Relaxed crystal structures

V5Si (Cmmm), relaxed in PBEsol:
{"group": "Cmmm", "cell": {"a": 4.065, "b": 12.216, "c": 3.084}, "sites": [["V", "2a", 0, 0, 0], ["V", "4i", 0, 0.3291, 0], ["V", "4j", 0, 0.1601, 0.5], ["Si", "2c", 0.5, 0, 0.5]]}
